Relaxed point defects in AsSb3Be4Li4 (I-42m)

Each is one defect in a periodic cell, named by the atoms that it adds and removes. Nearby atoms may have rearranged, and its site needn't be the most stable one. Unless it was free, the lattice is the bulk crystal's, which may come from another functional.

One interstitial H atom (As5Be20HLi20Sb15, charge +1), loosely relaxed in r2SCAN:
61
Lattice="8.6684 2.8895 -5.7826 -2.8895 8.6684 -5.7826 8.6684 2.8895 5.7826" pbc="T T T"
Sb 5.819 8.673 -8.659
Sb 8.726 11.547 -8.645
Be 4.258 7.325 -7.18
Be 7.333 10.049 -7.157
Be 1.546 10.059 -7.196
Li 8.672 5.748 -5.807
Sb 5.775 5.808 -5.803
Li 0.136 8.672 -5.787
As 2.916 8.677 -5.781
Li 5.798 8.687 -5.777
As 8.695 8.671 -5.781
Sb 5.805 11.565 -5.765
Li 8.696 11.583 -5.768
Sb 11.592 11.564 -5.783
As -2.616 8.421 -5.545
Be 4.284 4.259 -4.397
Be 1.563 7.288 -4.376
Be 7.325 7.306 -4.402
Be 4.292 10.059 -4.386
Be 10.054 10.054 -4.388
Be 10.137 4.262 -4.329
Be 13.102 13.028 -4.336
Li 14.323 8.803 -3.034
Li 2.92 2.889 -2.872
Sb 5.812 2.898 -2.902
Li 0.034 5.802 -2.912
Sb 2.918 5.769 -2.896
Li 5.806 5.783 -2.927
Sb 8.689 5.772 -2.903
Li 11.587 5.792 -2.903
Li 2.933 8.672 -2.859
Sb 5.802 8.673 -2.89
Li 8.707 8.652 -2.886
Sb 11.558 8.676 -2.896
Sb 8.681 11.563 -2.886
Li 11.56 11.555 -2.919
Li 8.693 2.906 -2.779
Be 15.741 7.409 -1.645
Be 1.385 4.415 -1.395
Be 7.171 4.415 -1.394
Be 12.96 4.422 -1.379
Be 4.418 7.144 -1.409
Be 10.212 7.147 -1.4
Be 7.241 10.128 -1.396
H 16.709 6.483 -0.747
Sb 2.901 2.883 -0.015
Li 5.806 2.892 -0.012
Li 2.886 5.794 -0.012
As 5.794 5.778 -0.011
Li 8.702 5.766 -0.018
As 11.581 5.775 0.002
Li 14.5 5.806 -0.021
Li 5.792 8.581 -0.024
Sb 8.717 8.649 0.004
Li 11.583 8.659 -0.005
Be 4.387 4.411 1.362
Be 10.202 4.41 1.397
Be 7.189 7.176 1.375
Sb 5.767 2.906 2.862
Li 8.669 2.917 2.889
Sb 8.687 5.813 2.863

One interstitial H atom (As5Be20HLi20Sb15, charge -1), relaxed in r2SCAN:
61
Lattice="8.6684 2.8895 -5.7826 -2.8895 8.6684 -5.7826 8.6684 2.8895 5.7826" pbc="T T T"
As 5.826 11.506 -11.41
Sb 5.821 8.596 -8.637
Li 5.829 11.508 -8.614
Sb 8.718 11.504 -8.639
Be 7.355 9.968 -7.168
Be 4.27 7.273 -7.103
Be 1.49 9.971 -7.146
Li -0.165 8.398 -5.886
Li 8.482 5.536 -5.832
As 2.878 8.629 -5.776
Sb 5.868 11.464 -5.789
Li 8.744 11.479 -5.757
Li 2.938 5.734 -5.693
Sb 5.74 5.823 -5.669
Li 5.81 8.617 -5.73
As 8.701 8.625 -5.729
Sb 11.631 11.51 -5.733
Be 1.547 7.244 -4.353
Be 4.271 9.974 -4.387
Be 4.319 4.235 -4.336
Be 10.102 4.241 -4.335
Be 7.344 7.283 -4.326
Be 10.08 9.983 -4.328
Be 13.104 12.999 -4.333
Sb 5.82 2.84 -2.859
Li 0.066 5.718 -2.89
Li 11.602 5.727 -2.857
Li 5.832 5.759 -2.867
Sb 8.722 5.755 -2.857
Sb 5.769 8.629 -2.876
Li 11.585 11.514 -2.857
Sb 8.71 11.554 -2.912
Li 2.957 2.862 -2.837
Sb 2.933 5.731 -2.803
Li 2.934 8.581 -2.842
Sb 11.613 8.63 -2.848
H 5.81 11.531 -2.729
Li 8.564 8.767 -2.637
Li 14.572 8.56 -2.536
Be 6.61 10.725 -1.867
Be 7.222 4.348 -1.37
Be 10.278 7.131 -1.364
Be 1.401 4.38 -1.295
Be 12.995 4.351 -1.315
Be 4.467 7.137 -1.34
Li 14.698 5.957 -0.056
Li 6.061 8.842 -0.087
Li 5.743 2.739 -0.047
Sb 2.902 2.833 0.047
As 5.832 5.728 0.03
As 11.649 5.73 0.008
Li 8.879 5.772 -0.026
Li 2.946 5.741 0.057
Sb 8.793 8.54 0.078
Be 10.277 4.378 1.393
Be 7.211 7.083 1.44
Li 7.275 4.286 1.462
Be 4.461 4.365 1.456
Sb 5.781 2.759 2.922
Sb 8.803 5.765 2.936
Be 7.919 3.638 3.957

One interstitial H atom (As12Be48HLi48Sb36, atomic moments summing to 0.5 μB), relaxed in r2SCAN:
145
Lattice="-8.6684 -8.6684 -5.7826 8.6684 -8.6684 -5.7826 5.779 -5.779 11.5653" pbc="T T T"
Be 1.464 -16.018 -10.09
Sb 0.01 -14.474 -8.698
Li 2.913 -14.444 -8.685
Be 1.521 -13.074 -7.188
Li 2.884 -17.314 -5.781
Li 0.001 -14.449 -5.796
As 2.892 -14.438 -5.786
Li -2.866 -11.58 -5.791
Sb 0.002 -11.566 -5.788
Li 2.899 -11.542 -5.794
Sb 5.802 -11.538 -5.777
Li -5.665 -8.698 -5.756
As -2.88 -8.677 -5.777
Li -0.005 -8.673 -5.781
Be 4.283 -7.326 -4.452
Be 4.273 -18.792 -4.429
Be 1.516 -15.799 -4.386
Be -1.51 -13.088 -4.386
Be 4.26 -13.064 -4.393
Be -4.222 -10.069 -4.364
Be 1.516 -10.039 -4.395
Be -1.514 -7.295 -4.384
Be 7.347 -10.134 -4.307
Li 5.796 -5.798 -2.972
Sb 2.878 -17.298 -2.896
Li 5.785 -17.312 -2.919
Sb -0.005 -14.444 -2.885
Li 2.885 -14.428 -2.855
Sb 5.772 -14.446 -2.897
Sb -2.874 -11.575 -2.881
Li 0.005 -11.558 -2.931
Sb 2.887 -11.554 -2.894
Li 5.778 -11.58 -2.904
Sb 0.006 -8.673 -2.889
Li 2.906 -8.663 -2.882
Sb 5.803 -8.678 -2.917
Sb -2.886 -5.775 -2.893
Li 0.007 -5.775 -2.917
Sb 2.906 -5.794 -2.902
Sb 8.692 -11.62 -2.839
Sb -5.718 -8.692 -2.838
Li -2.861 -8.666 -2.847
Li 8.699 -8.698 -2.78
Be 4.4 -15.954 -1.394
Be 7.14 -12.963 -1.386
Be 1.365 -12.925 -1.392
Be -1.36 -10.189 -1.39
Be 4.407 -10.185 -1.409
Be 10.201 -10.207 -1.369
Be 1.383 -7.161 -1.405
Be 7.16 -7.161 -1.406
Be -4.375 -7.142 -1.383
Be -1.374 -4.405 -1.402
Be 4.444 -4.448 -1.398
H 4.896 -22.231 -0.878
Li 5.69 -20.596 -0.091
Li 8.646 -17.357 0.005
Li 2.881 -17.319 0.001
As 5.773 -17.334 0
Li 5.764 -14.46 0.012
Sb 8.639 -14.465 -0.008
Li -0.018 -14.432 0.015
Sb 2.877 -14.443 0.007
As -0.006 -11.566 0.015
Li 2.889 -11.555 -0.001
As 5.766 -11.56 -0.002
Li 8.611 -11.552 0.002
As 11.549 -11.553 -0.007
Li -2.888 -11.548 -0.011
Li 0.011 -8.669 0.007
Sb 2.894 -8.677 -0.003
Li 5.78 -8.663 -0.013
Sb 8.67 -8.673 0.014
Sb -2.876 -8.644 -0.008
Li -2.875 -5.761 0.006
As 0.009 -5.793 0.006
Li 2.909 -5.805 -0.009
As 5.797 -5.802 0.001
Li 0.029 -3.003 0.024
Sb 2.95 -2.953 0.024
As 0.346 -0.349 0.338
Be 4.432 -18.735 1.332
Be 10.118 -12.941 1.349
Be 1.357 -15.964 1.401
Be 7.144 -15.971 1.401
Be -1.411 -12.939 1.422
Be 4.396 -12.931 1.399
Be 1.366 -10.197 1.401
Be 7.125 -10.182 1.4
Be -1.366 -7.157 1.401
Be 4.414 -7.163 1.4
Be 1.398 -4.449 1.417
Li 11.379 -11.385 2.714
Sb 11.472 -14.413 2.822
Sb -2.926 -11.477 2.823
Li 8.639 -8.642 2.845
Sb 2.899 -17.358 2.881
Li 5.773 -17.358 2.908
Sb 8.676 -17.331 2.901
Sb -0.016 -14.453 2.919
Li 2.879 -14.456 2.865
Sb 5.768 -14.45 2.893
Li 8.637 -14.454 2.862
Li -0.019 -11.562 2.937
Sb 2.882 -11.562 2.899
Li 5.759 -11.557 2.934
Sb 8.623 -11.552 2.886
Sb -0.005 -8.689 2.907
Li 2.884 -8.677 2.855
Sb 5.768 -8.668 2.901
Li 0.001 -5.812 2.939
Sb 2.897 -5.801 2.903
Li 5.78 -5.783 2.937
Li 2.898 -2.899 2.867
Be 12.759 -12.761 4.07
Be 4.263 -15.831 4.379
Be 10.059 -15.767 4.414
Be 1.516 -13.074 4.387
Be 7.279 -13.076 4.391
Be -1.569 -10.064 4.416
Be 4.253 -10.039 4.396
Be 9.982 -9.986 4.383
Be 1.513 -7.317 4.397
Be 7.278 -7.281 4.4
Be 4.266 -4.271 4.397
Li 11.938 -14.36 5.692
Sb 11.475 -11.483 5.723
As 8.658 -14.447 5.778
Sb -0.019 -11.583 5.795
Li 2.879 -11.558 5.788
Sb 5.77 -11.554 5.793
Li 8.645 -11.554 5.783
As 2.887 -8.67 5.799
Li 5.76 -8.653 5.799
As 8.638 -8.643 5.786
Li 2.874 -5.784 5.772
Sb 5.766 -5.772 5.816
Be 1.514 -10.037 7.183
Be 7.292 -10.029 7.185
Be 4.266 -7.26 7.204
Li 2.887 -8.65 8.715
Sb 5.782 -8.653 8.701
Li 8.698 -8.7 8.719
Li 5.692 -5.693 8.943
Be 7.237 -7.237 10.219
